Relaxed crystal structures

Sm2NiPtO6 (P21/c), relaxed in r2SCAN+U:
{"group": "P2_1/c", "cell": {"a": 5.36, "b": 5.748, "c": 9.39, "beta": 124.81}, "sites": [["Sm", "4e", 0.2279, 0.0736, 0.7495], ["Ni", "2a", 0, 0, 0], ["Pt", "2d", 0.5, 0, 0.5], ["O", "4e", 0.1386, 0.1943, 0.4465], ["O", "4e", 0.2594, 0.6998, 0.4453], ["O", "4e", 0.3597, 0.0353, 0.2508]]}
